Relaxed structures from a DFT study of these cases:
- the reaction Mo(PhEt)2 → Mo(PhEt)* + PhEt (Mo(PhEt)2 = bis(ethylbenzene)molybdenum) on amorphous SiO2 with 4.1 OH per nm²
- the reaction O-H* + Mo(PhEt)2 → O-Mo(PhEt)(PhEt·H)* (Mo(PhEt)2 = bis(ethylbenzene)molybdenum) on amorphous SiO2 with 4.1 OH per nm²
- bis(ethylbenzene)molybdenum adsorbed on amorphous SiO2 with 4.1 OH per nm²

They can include metastable forms and reference structures, such as a clean host or a free molecule. Learned potentials proposed many of the starting structures, and made any amorphous part.

A slab (C8H22MoO60Si29), relaxed in r2SCAN+rVV10 with the first 34 atoms held:
120
Lattice="12.0481 0 0 -0.1842 12.0409 0 0 0 32.5" pbc="T T F"
H 6.495 8.504 6
H 1.397 2.37 6.221
H 5.891 4.253 6.189
H 11.44 11.547 6.236
O 0.269 11.591 6.618
O 0.771 2.226 6.933
O 8.161 3.645 7.092
H 10.633 4.226 7.212
Si 6.606 3.958 7.436
Si 6.571 8.685 7.449
Si 0.771 0.764 7.654
O 7.192 10.182 7.744
H 2.94 4.14 7.884
Si 9.444 3.98 8.027
O 5.941 2.668 8.148
O 7.549 7.546 8.092
O 5.076 8.57 8.086
O 2.237 0.405 8.21
O 6.488 5.182 8.481
O 9.145 0.083 8.704
O 11.695 0.874 8.784
O 9.067 5.368 8.81
O 3.884 10.753 8.875
O 9.703 2.679 8.951
Si 7.654 6.183 8.968
Si 7.948 10.878 9.001
Si 3.326 0.06 9.347
Si 10.2 1.178 9.301
Si 4.285 9.267 9.312
O 8.806 9.659 9.647
O 2.968 8.441 9.835
O 6.863 11.426 10.101
O 5.329 9.28 10.562
O 2.308 11.819 10.685
Si 3.034 4.298 9.314
O 3.069 5.892 9.441
O 4.472 1.161 9.659
Si 5.363 2.511 9.664
O 4.386 3.74 9.998
O 1.807 3.564 10.079
O 7.347 6.418 10.546
Si 2.866 7.011 10.558
O 6.529 2.623 10.793
O 10.347 1.1 10.904
O 1.421 6.724 11.223
Si 9.17 9.503 11.226
O 11.741 3.271 11.482
O 10.632 10.082 11.524
Si 1.307 3.274 11.589
O 4.135 7.043 11.581
O 9.041 3.215 11.704
O 9.025 7.982 11.706
Si 7.085 11.521 11.711
Si 10.445 2.4 11.874
Si 4.979 8.401 11.922
O 7.974 0.885 12.033
Si 7.622 2.46 11.978
Si 7.705 7.08 11.976
Si 1.993 0.276 12.131
O 8.115 10.355 12.109
O 1.966 1.909 12.183
O 0.299 11.84 12.369
O 6.417 7.948 12.508
O 1.716 4.533 12.553
Si 1.17 6.114 12.717
O 5.828 11.426 12.732
Si 11.354 10.674 12.838
O 4.032 9.261 12.91
H 5.205 5.047 13.212
O 8.071 6.054 13.167
O 11.654 6.161 13.184
O 2.726 11.598 13.254
O 10.684 1.947 13.399
O 7.158 2.842 13.477
O 0.103 9.426 13.466
O 1.918 7.361 13.564
H 4.163 2.865 13.913
O 10.313 11.356 13.895
Si 3.348 10.278 13.975
C 4.716 4.954 14.173
Si 1.073 8.51 14.367
Si 5.888 11.426 14.39
Si 10.261 0.829 14.478
C 4.155 3.708 14.596
Mo 2.634 5.25 14.667
Si 8.398 6.449 14.728
H 4.869 7.081 14.673
H 7.985 10.721 14.698
O 8.699 1.013 14.822
Si 11.452 6.244 14.813
O 6.169 0.892 14.94
Si 7.369 1.981 14.86
O 8.38 8.046 14.93
H 7.611 8.632 14.873
O 2.231 9.518 14.895
O 7.083 10.452 14.908
C 4.577 6.098 15.037
O 4.522 10.783 14.951
O 9.909 6.011 15.146
O 0.078 7.651 15.342
O 0.332 5.083 15.515
H 6.464 5.661 15.532
H -0.007 4.196 15.67
O 7.425 5.597 15.71
O 11.218 1.121 15.754
C 3.454 3.597 15.834
H 7.451 3.898 16.033
H 2.998 2.656 16.117
O 7.436 2.926 16.139
C 3.881 6.012 16.299
H 11.042 0.671 16.581
H 3.657 8.119 16.586
C 3.32 4.755 16.672
C 3.784 7.216 17.192
H 5.921 7.501 17.461
H 2.733 4.696 17.583
H 2.89 7.13 17.818
C 5.025 7.374 18.073
H 5.174 6.491 18.696
H 4.938 8.246 18.725

A slab (H12O60Si29), relaxed in r2SCAN+rVV10 with the first 34 atoms held:
101
Lattice="12.0481 0 0 -0.1842 12.0409 0 0 0 32.5" pbc="T T F"
H 6.495 8.504 6
H 1.397 2.37 6.221
H 5.891 4.253 6.189
H 11.44 11.547 6.236
O 0.269 11.591 6.618
O 0.771 2.226 6.933
O 8.161 3.645 7.092
H 10.633 4.226 7.212
Si 6.606 3.958 7.436
Si 6.571 8.685 7.449
Si 0.771 0.764 7.654
O 7.192 10.182 7.744
H 2.94 4.14 7.884
Si 9.444 3.98 8.027
O 5.941 2.668 8.148
O 7.549 7.546 8.092
O 5.076 8.57 8.086
O 2.237 0.405 8.21
O 6.488 5.182 8.481
O 9.145 0.083 8.704
O 11.695 0.874 8.784
O 9.067 5.368 8.81
O 3.884 10.753 8.875
O 9.703 2.679 8.951
Si 7.654 6.183 8.968
Si 7.948 10.878 9.001
Si 3.326 0.06 9.347
Si 10.2 1.178 9.301
Si 4.285 9.267 9.312
O 8.806 9.659 9.647
O 2.968 8.441 9.835
O 6.863 11.426 10.101
O 5.329 9.28 10.562
O 2.308 11.819 10.685
Si 3.006 4.291 9.332
O 2.99 5.887 9.464
O 4.475 1.165 9.664
Si 5.367 2.52 9.679
O 4.383 3.752 9.985
O 1.804 3.574 10.155
O 7.296 6.453 10.517
Si 2.847 7.019 10.578
O 10.322 1.076 10.904
O 6.506 2.637 10.862
Si 9.221 9.481 11.206
O 1.413 6.79 11.299
O 10.714 9.986 11.47
O 11.73 3.236 11.562
O 4.147 7.02 11.563
Si 1.3 3.294 11.675
O 9.005 7.972 11.705
Si 7.102 11.466 11.706
O 9.039 3.162 11.789
Si 10.448 2.333 11.926
Si 7.646 7.117 11.935
Si 4.953 8.401 11.909
Si 7.606 2.429 12.048
Si 2.021 0.274 12.148
O 7.905 0.852 12.084
O 8.22 10.382 12.099
O 1.964 1.906 12.224
O 0.341 11.78 12.371
O 6.406 8.018 12.496
O 1.686 4.56 12.638
O 5.865 11.225 12.717
Si 1.17 6.106 12.76
O 3.932 9.235 12.838
Si 11.464 10.539 12.79
O 7.939 6.036 13.081
O 11.701 6.141 13.344
O 0.277 9.281 13.31
O 2.769 11.608 13.274
O 10.69 1.785 13.415
O 7.245 2.756 13.619
O 1.967 7.136 13.745
O 10.406 11.155 13.879
Si 3.352 10.249 13.96
Si 1.168 8.424 14.37
Si 5.956 11.185 14.368
Si 10.34 0.625 14.477
H 8.099 4.195 14.546
H 8.01 10.315 14.5
Si 8.262 6.319 14.658
O 8.779 0.816 14.843
O 9.691 7.073 14.788
O 6.238 0.655 14.898
Si 7.429 1.729 14.923
Si 11.216 6.546 14.874
O 2.265 9.482 14.892
O 7.13 10.176 14.87
O 4.57 10.617 14.937
O 8.397 4.801 15.249
H 7.061 8.108 15.316
O 7.125 7.149 15.425
O 0.114 7.77 15.411
O 11.308 0.896 15.74
H 10.671 4.665 15.93
O 11.386 5.306 15.888
O 7.336 2.555 16.288
H 7.637 3.472 16.321
H 11.324 0.283 16.476

A slab (H12O60Si29), relaxed in r2SCAN+rVV10 with the first 34 atoms held:
101
Lattice="12.0481 0 0 -0.1842 12.0409 0 0 0 32.5" pbc="T T F"
H 6.495 8.504 6
H 1.397 2.37 6.221
H 5.891 4.253 6.189
H 11.44 11.547 6.236
O 0.269 11.59 6.618
O 0.771 2.226 6.933
O 8.161 3.645 7.092
H 10.634 4.226 7.212
Si 6.606 3.958 7.436
Si 6.571 8.685 7.449
Si 0.771 0.764 7.654
O 7.192 10.182 7.744
H 2.94 4.14 7.884
Si 9.444 3.98 8.027
O 5.941 2.668 8.148
O 7.549 7.546 8.092
O 5.076 8.57 8.086
O 2.237 0.405 8.21
O 6.488 5.182 8.481
O 9.145 0.083 8.704
O 11.695 0.874 8.784
O 9.067 5.368 8.81
O 3.884 10.753 8.875
O 9.703 2.679 8.951
Si 7.654 6.183 8.968
Si 7.948 10.878 9
Si 3.326 0.06 9.346
Si 10.2 1.178 9.301
Si 4.285 9.267 9.312
O 8.806 9.659 9.647
O 2.968 8.441 9.835
O 6.863 11.426 10.101
O 5.329 9.28 10.562
O 2.308 11.819 10.685
Si 3.017 4.295 9.329
O 3.016 5.892 9.455
O 4.471 1.165 9.66
Si 5.367 2.515 9.671
O 4.386 3.747 9.988
O 1.809 3.597 10.158
O 7.322 6.419 10.536
Si 2.854 7.018 10.569
O 6.529 2.623 10.812
O 10.353 1.095 10.902
Si 9.196 9.472 11.215
O 1.41 6.78 11.273
O 11.73 3.278 11.549
O 10.683 9.994 11.498
O 4.136 7.027 11.575
Si 1.298 3.309 11.67
O 9.001 7.959 11.715
Si 7.107 11.491 11.705
O 9.043 3.181 11.777
Si 10.453 2.363 11.913
Si 4.961 8.401 11.91
O 7.967 0.861 12.033
Si 7.61 2.434 12.012
Si 7.655 7.082 11.966
Si 2.011 0.28 12.142
O 8.18 10.361 12.103
O 1.947 1.913 12.218
O 0.335 11.779 12.372
O 6.407 7.998 12.49
O 1.689 4.569 12.651
Si 1.18 6.12 12.74
O 5.864 11.324 12.725
O 3.964 9.255 12.847
Si 11.428 10.57 12.81
O 7.94 6.051 13.171
O 11.715 6.141 13.343
O 2.765 11.621 13.268
O 10.728 1.828 13.404
O 0.229 9.308 13.36
O 7.136 2.755 13.525
O 1.965 7.169 13.714
O 10.369 11.216 13.88
Si 3.37 10.275 13.956
Si 1.174 8.45 14.366
Si 5.953 11.277 14.378
Si 10.307 0.695 14.469
H 8.011 10.406 14.476
Si 8.235 6.46 14.731
O 8.749 0.926 14.807
Si 11.195 6.603 14.832
O 9.704 7.183 14.757
Si 7.39 1.847 14.877
O 2.281 9.497 14.883
O 7.135 10.26 14.853
O 4.574 10.673 14.937
O 6.23 0.727 14.953
H 7.027 8.341 15.132
O 7.11 7.404 15.367
O 0.151 7.753 15.421
O 8.343 5.111 15.632
O 11.265 0.946 15.75
O 11.11 5.313 15.829
H 11.838 4.692 15.9
H 9.249 4.926 15.928
H 7.541 3.696 16.07
O 7.328 2.75 16.187
H 11.147 0.407 16.534

A slab (C16H32MoO60Si29), relaxed in r2SCAN+rVV10 with the first 34 atoms held:
138
Lattice="12.0481 0 0 -0.1842 12.0409 0 0 0 32.5" pbc="T T F"
H 6.495 8.504 6
H 1.397 2.37 6.221
H 5.891 4.253 6.189
H 11.44 11.547 6.236
O 0.269 11.59 6.618
O 0.771 2.226 6.933
O 8.161 3.645 7.092
H 10.634 4.226 7.212
Si 6.606 3.958 7.436
Si 6.571 8.685 7.449
Si 0.771 0.764 7.654
O 7.192 10.182 7.744
H 2.94 4.14 7.884
Si 9.444 3.98 8.027
O 5.941 2.668 8.148
O 7.549 7.546 8.092
O 5.076 8.57 8.086
O 2.237 0.405 8.21
O 6.488 5.182 8.481
O 9.145 0.083 8.704
O 11.695 0.874 8.784
O 9.067 5.368 8.81
O 3.884 10.753 8.875
O 9.703 2.679 8.951
Si 7.654 6.183 8.968
Si 7.948 10.878 9
Si 3.326 0.06 9.346
Si 10.2 1.178 9.301
Si 4.285 9.267 9.312
O 8.806 9.659 9.647
O 2.968 8.441 9.835
O 6.863 11.426 10.101
O 5.329 9.28 10.562
O 2.308 11.819 10.685
Si 3.031 4.3 9.331
O 3.043 5.896 9.455
O 4.468 1.163 9.658
Si 5.365 2.507 9.659
O 4.397 3.745 9.995
O 1.826 3.605 10.164
O 7.315 6.426 10.532
Si 2.853 7.018 10.571
O 6.554 2.585 10.762
O 10.371 1.103 10.902
Si 9.186 9.475 11.222
O 1.405 6.768 11.259
O 11.754 3.288 11.549
O 10.652 10.034 11.545
O 4.129 7.035 11.588
O 9.059 3.193 11.703
Si 1.32 3.328 11.68
O 9.004 7.958 11.712
Si 7.105 11.497 11.702
Si 7.644 2.429 11.95
Si 10.467 2.387 11.898
Si 4.967 8.403 11.915
O 7.996 0.853 12.046
Si 7.663 7.075 11.965
Si 1.999 0.288 12.139
O 8.142 10.338 12.107
O 1.968 1.924 12.22
O 0.315 11.818 12.398
O 6.408 7.981 12.502
O 1.716 4.589 12.654
Si 1.177 6.135 12.745
O 5.845 11.35 12.704
O 3.992 9.265 12.868
Si 11.367 10.646 12.862
O 7.946 6.016 13.141
O 2.753 11.625 13.267
O 10.682 1.894 13.41
O 7.126 2.811 13.419
O 11.724 6.143 13.356
O 0.151 9.398 13.469
O 1.944 7.243 13.672
H 4.987 2.937 13.816
O 10.274 11.334 13.882
Si 3.369 10.284 13.961
H 5.447 5.353 14.076
Si 1.136 8.483 14.383
H 7.992 10.41 14.422
Si 5.944 11.326 14.355
Si 10.226 0.801 14.506
C 4.427 3.492 14.552
C 4.719 4.867 14.71
Si 8.297 6.329 14.717
O 9.717 7.135 14.743
O 6.203 0.794 14.879
O 8.719 1.209 14.938
Si 7.28 2.007 14.852
Si 11.218 6.556 14.875
O 2.283 9.506 14.889
O 7.134 10.335 14.856
O 4.567 10.724 14.938
H 7.067 8.174 15.154
H 3.426 1.718 15.268
C 3.581 2.777 15.412
O 7.144 7.242 15.401
O 0.168 7.73 15.445
O 8.552 4.972 15.533
H 7.855 4.252 15.724
C 4.021 5.597 15.7
O 11.195 0.833 15.804
H 4.168 6.664 15.8
O 11.272 5.284 15.874
O 6.97 3.064 15.986
H 10.382 4.894 15.964
H 1.698 0.843 16.43
H 11.107 1.578 16.401
C 2.865 3.505 16.408
C 3.029 4.918 16.453
Mo 5.078 3.911 16.778
H 0.847 3.125 16.853
H 2.477 5.47 17.204
C 1.824 2.845 17.27
C 1.94 1.329 17.374
H 5.861 7.305 17.623
H 2.949 1.026 17.66
H 7.516 5.53 17.787
H 1.243 0.941 18.119
H 8.005 3.13 18.133
C 6.767 4.861 18.198
H 4.213 7.073 18.209
H 1.851 3.302 18.265
C 5.267 6.884 18.436
H 6.129 1.567 18.464
C 5.524 5.406 18.508
C 5.991 2.634 18.599
C 7.192 3.525 18.743
C 4.722 3.102 18.907
C 4.481 4.507 18.885
H 3.892 2.428 19.073
H 3.505 4.895 19.144
H 5.444 8.633 19.708
H 7.564 3.579 19.781
C 5.634 7.56 19.759
H 6.691 7.412 19.986
H 5.052 7.151 20.587

A slab (C16H32MoO60Si29), relaxed in r2SCAN+rVV10 with the first 34 atoms held:
138
Lattice="12.0481 0 0 -0.1842 12.0409 0 0 0 32.5" pbc="T T F"
H 6.495 8.504 6
H 1.397 2.37 6.221
H 5.891 4.253 6.189
H 11.44 11.547 6.236
O 0.269 11.59 6.618
O 0.771 2.226 6.933
O 8.161 3.645 7.092
H 10.634 4.226 7.212
Si 6.606 3.958 7.436
Si 6.571 8.685 7.449
Si 0.771 0.764 7.654
O 7.192 10.182 7.744
H 2.94 4.14 7.884
Si 9.444 3.98 8.027
O 5.941 2.668 8.148
O 7.549 7.546 8.092
O 5.076 8.57 8.086
O 2.237 0.405 8.21
O 6.488 5.182 8.481
O 9.145 0.083 8.704
O 11.695 0.874 8.784
O 9.067 5.368 8.81
O 3.884 10.753 8.875
O 9.703 2.679 8.951
Si 7.654 6.183 8.968
Si 7.948 10.878 9
Si 3.326 0.06 9.346
Si 10.2 1.178 9.301
Si 4.285 9.267 9.312
O 8.806 9.659 9.647
O 2.968 8.441 9.835
O 6.863 11.426 10.101
O 5.329 9.28 10.562
O 2.308 11.819 10.685
Si 3.018 4.297 9.328
O 3.022 5.893 9.451
O 4.471 1.163 9.659
Si 5.362 2.513 9.663
O 4.386 3.746 9.99
O 1.808 3.596 10.149
O 7.329 6.423 10.538
Si 2.853 7.018 10.567
O 6.539 2.61 10.785
O 10.346 1.097 10.905
Si 9.2 9.48 11.217
O 1.406 6.781 11.264
O 11.735 3.283 11.542
O 10.672 10.033 11.52
O 4.137 7.025 11.572
Si 1.304 3.321 11.668
O 9.006 7.968 11.722
Si 7.099 11.485 11.702
O 9.041 3.178 11.759
Si 10.458 2.373 11.91
Si 4.959 8.398 11.911
Si 7.609 2.438 11.989
Si 7.663 7.084 11.969
Si 2.014 0.286 12.143
O 7.94 0.858 12.078
O 8.173 10.359 12.104
O 1.948 1.918 12.205
O 0.347 11.78 12.419
O 6.405 7.987 12.498
O 1.708 4.583 12.633
Si 1.194 6.13 12.743
O 5.847 11.272 12.698
O 3.958 9.249 12.847
Si 11.383 10.614 12.854
O 7.966 6.044 13.164
O 2.801 11.647 13.255
O 10.719 1.864 13.41
O 11.739 6.122 13.368
O 0.119 9.331 13.449
O 7.1 2.812 13.479
O 1.954 7.23 13.682
H 4.506 3.166 13.929
Si 3.366 10.284 13.946
O 10.299 11.307 13.875
Si 5.951 11.245 14.346
Si 1.143 8.474 14.38
H 8.013 10.369 14.415
Si 10.269 0.775 14.51
Si 8.284 6.395 14.73
Si 7.293 1.906 14.833
C 4.028 3.532 14.832
O 9.75 7.093 14.809
O 7.154 10.265 14.845
O 6.222 0.714 14.856
O 8.74 1.143 14.91
H 2.601 1.88 14.946
Si 11.257 6.545 14.881
O 2.242 9.551 14.856
O 4.58 10.651 14.933
H 5.395 5.209 15.028
H 7.055 8.26 15.15
C 2.994 2.766 15.429
O 7.163 7.329 15.396
C 4.538 4.7 15.463
O 0.189 7.719 15.46
O 8.367 5.005 15.589
H 4.111 7.69 15.686
O 11.224 0.905 15.806
H 9.259 4.819 15.922
O 11.219 5.246 15.864
H 7.323 3.742 16.049
O 6.953 2.835 16.109
H -0.013 4.766 16.053
C 2.402 3.27 16.631
H 10.813 1.004 16.668
C 4.051 5.148 16.726
C 3.907 7.65 16.758
H 2.823 7.629 16.894
Mo 4.574 3.012 16.972
H 1.622 2.695 17.123
H 5.639 6.468 17.229
H 4.287 8.569 17.209
C 2.922 4.44 17.259
H 4.325 11.965 17.331
C 4.556 6.407 17.362
H 9.028 0.913 17.576
C 4.884 0.766 17.903
H 6.732 12.006 17.956
C 6.284 0.801 18.234
H 2.522 4.749 18.221
H 4.362 6.366 18.439
C 9.177 1.095 18.644
C 3.946 1.559 18.609
H 2.9 1.286 18.687
H 8.501 3.14 18.664
H 10.216 1.384 18.828
C 6.777 1.928 18.82
C 8.223 2.181 19.121
C 5.828 2.993 19.053
H 9.002 0.149 19.159
C 4.443 2.732 19.22
H 6.211 3.944 19.415
H 3.797 3.381 19.8
H 8.353 2.333 20.2
